Relaxed structures: Bi(0001) on HfO2(−111) (baddeleyite structure)

The metal film is strained to fit the substrate, and the learned potential PET-MAD placed it. DFT then relaxed the substrate's upper half and the film's two nearest planes, with the rest of the film rigid.

The strained film alone (42 Bi atoms), relaxed in r2SCAN+rVV10:
42
Lattice="9.9241 6.5133 0 -10.1822 6.5133 0 0 0 31.8898" pbc="T T F"
Bi 2.249 2.333 16.623
Bi -2.074 3.257 16.641
Bi -6.4 4.196 16.63
Bi 0.72 7.012 16.647
Bi -3.585 7.89 16.646
Bi 5.061 6.087 16.651
Bi -0.803 11.639 16.65
Bi -0.179 1.376 18.197
Bi 2.615 5.102 18.18
Bi -1.697 6.01 18.207
Bi -6.048 6.956 18.182
Bi 5.412 8.842 18.211
Bi 1.09 9.749 18.197
Bi -3.248 10.668 18.189
Bi 4.466 2.95 20.588
Bi 0.139 3.88 20.588
Bi -4.188 4.811 20.588
Bi -8.515 5.741 20.588
Bi 7.264 6.672 20.588
Bi 2.938 7.602 20.588
Bi -1.389 8.533 20.588
Bi 2.091 2.019 22.201
Bi -2.236 2.95 22.201
Bi 4.889 5.741 22.201
Bi 0.562 6.672 22.201
Bi -3.765 7.602 22.201
Bi 3.361 10.393 22.201
Bi -0.966 11.324 22.201
Bi -0.284 1.089 24.599
Bi 2.514 4.811 24.599
Bi -1.813 5.741 24.599
Bi -6.14 6.672 24.599
Bi 5.313 8.533 24.599
Bi 0.986 9.463 24.599
Bi -3.341 10.393 24.599
Bi 4.466 2.95 26.212
Bi 0.139 3.88 26.212
Bi -4.188 4.811 26.212
Bi -8.515 5.741 26.212
Bi 7.264 6.672 26.212
Bi 2.938 7.602 26.212
Bi -1.389 8.533 26.212

The substrate's slab alone (36 Hf and 72 O atoms), relaxed in r2SCAN+rVV10:
108
Lattice="9.9241 6.5133 0 -10.1822 6.5133 0 0 0 31.8898" pbc="T T F"
O 1.703 1.589 5.5
O -1.777 8.103 5.5
O 4.925 8.103 5.5
O -2.051 2.442 5.941
O -5.531 8.955 5.941
O 1.171 8.955 5.941
O -3.516 5.781 6.031
O 3.186 5.781 6.031
O -0.294 12.294 6.031
Hf -0.054 1.502 6.378
O 0.093 3.618 6.38
Hf -3.534 8.015 6.378
Hf 3.168 8.015 6.378
O -3.387 10.131 6.38
O 3.315 10.131 6.38
Hf -1.897 4.388 6.647
Hf 4.805 4.388 6.647
Hf 1.325 10.902 6.647
O -7.236 5.974 6.684
O -0.534 5.974 6.684
O 6.168 5.974 6.684
Hf -5.298 5.097 6.925
Hf 1.404 5.097 6.925
Hf -7.126 8.026 6.936
Hf -0.423 8.026 6.936
Hf 6.279 8.026 6.936
Hf -2.076 11.61 6.925
O -3.848 3.661 7.434
O 2.854 3.661 7.434
O -0.626 10.174 7.434
O -5.13 7.061 7.64
O 1.572 7.061 7.64
O 8.274 7.061 7.64
O 1.117 1.445 7.983
O -2.363 7.959 7.983
O 4.339 7.959 7.983
O -1.662 4.091 8.615
O 5.04 4.091 8.615
O 1.56 10.605 8.615
O -5.583 4.788 8.985
O 1.119 4.788 8.985
O -2.361 11.302 8.985
O -6.85 8.24 9.221
O -0.148 8.24 9.221
O 6.554 8.24 9.221
Hf -3.614 3.913 9.527
Hf 3.088 3.913 9.527
Hf -0.392 10.426 9.527
O -3.41 5.942 9.63
O 3.292 5.942 9.63
O -0.188 12.456 9.63
Hf -5.354 6.828 9.787
Hf 1.348 6.828 9.787
Hf 8.05 6.828 9.787
Hf 1.358 0.984 9.957
Hf -2.122 7.497 9.957
Hf 4.58 7.497 9.957
O -0.588 1.893 10.106
O -4.068 8.407 10.106
O 2.634 8.407 10.106
Hf -0.399 3.93 10.23
Hf -3.879 10.444 10.23
Hf 2.823 10.444 10.23
O -7.306 6.084 10.524
O -0.604 6.084 10.524
O 6.098 6.084 10.524
O 1.585 3.031 10.762
O -1.895 9.545 10.762
O 4.807 9.545 10.762
O -2.34 3.739 11.138
O 4.362 3.738 11.138
O 0.882 10.252 11.138
O -5.107 6.378 11.766
O 1.595 6.378 11.766
O 8.297 6.378 11.766
O 1.143 0.753 12.1
O -2.337 7.266 12.1
O 4.365 7.266 12.1
O -0.149 4.163 12.325
O -3.629 10.677 12.325
O 3.073 10.677 12.325
Hf 1.307 2.723 12.814
Hf -7.043 6.307 12.821
Hf -0.341 6.307 12.821
Hf 6.361 6.307 12.821
Hf -2.173 9.236 12.814
Hf 4.529 9.236 12.814
Hf -2.098 3.433 13.105
Hf 4.604 3.433 13.105
O -6.939 8.36 13.067
O -0.237 8.36 13.067
O 6.465 8.36 13.067
Hf 1.124 9.947 13.105
O -4.087 4.203 13.366
O 2.615 4.203 13.366
Hf -3.934 6.32 13.368
Hf 2.768 6.32 13.368
Hf 9.47 6.32 13.368
O -0.865 10.716 13.366
O -0.474 2.035 13.71
O -3.955 8.548 13.71
O 2.748 8.548 13.71
O -1.943 5.381 13.813
O 4.759 5.381 13.813
O 1.279 11.894 13.813
O -5.691 6.234 14.253
O 1.012 6.234 14.253
O 7.714 6.234 14.253

The strained film alone (42 Bi atoms), relaxed in r2SCAN+rVV10:
42
Lattice="9.9241 6.5133 0 -10.1822 6.5133 0 0 0 31.8898" pbc="T T F"
Bi 2.248 2.566 16.431
Bi -2.079 3.496 16.431
Bi -6.406 4.427 16.431
Bi 5.047 6.287 16.431
Bi 0.72 7.218 16.431
Bi -3.607 8.148 16.43
Bi -0.809 11.87 16.431
Bi -0.191 1.608 17.984
Bi 2.608 5.33 17.984
Bi -1.719 6.26 17.984
Bi -6.046 7.19 17.984
Bi 5.406 9.051 17.984
Bi 1.079 9.982 17.984
Bi -3.248 10.912 17.984
Bi 4.448 3.12 20.421
Bi 0.121 4.05 20.421
Bi -4.206 4.981 20.421
Bi -8.533 5.911 20.421
Bi 7.246 6.842 20.421
Bi 2.919 7.772 20.421
Bi -1.407 8.703 20.421
Bi 2.073 2.189 22.033
Bi -2.254 3.12 22.033
Bi 4.871 5.911 22.033
Bi 0.544 6.842 22.033
Bi -3.783 7.772 22.033
Bi 3.343 10.564 22.033
Bi -0.984 11.494 22.033
Bi -0.303 1.259 24.432
Bi 2.496 4.981 24.432
Bi -1.831 5.911 24.432
Bi -6.158 6.842 24.432
Bi 5.295 8.703 24.432
Bi 0.968 9.633 24.432
Bi -3.359 10.563 24.432
Bi 4.448 3.12 26.044
Bi 0.121 4.05 26.044
Bi -4.206 4.981 26.044
Bi -8.533 5.911 26.044
Bi 7.246 6.842 26.044
Bi 2.919 7.772 26.044
Bi -1.407 8.703 26.044
